Relaxed structures from a DFT study of these cases:
- cleavage on the (110) plane of CdTe (F-43m)
- the (110) surface of CdTe (F-43m); cut between atomic planes 2.32 Å apart, with Cd and Te outermost on both sides

They can include metastable forms, forms that only their symmetry keeps from distorting, and reference structures, such as a clean host or a free molecule. Many lattices were held, and may come from another functional. Learned potentials proposed many of the starting structures, and made any amorphous part.

A slab (8 Cd and 8 Te atoms), relaxed in r2SCAN with the first 4 atoms held:
16
Lattice="4.6341 0 0 0 6.5536 0 0 0 28.7" pbc="T T F"
Cd 2.318 3.277 13.201
Te 0.001 4.915 13.201
Cd 0.001 0 15.518
Te 2.318 1.638 15.518
Te 2.318 1.796 6.037
Cd 0.001 0.498 6.843
Cd 2.318 3.256 8.441
Te 0.001 4.909 8.614
Te 2.318 1.676 10.847
Cd 0.001 0.03 10.919
Cd 2.318 3.307 17.801
Te 0.001 4.953 17.873
Te 2.318 1.632 20.105
Cd 0.001 6.533 20.278
Cd 2.318 3.775 21.877
Te 0.001 5.073 22.682
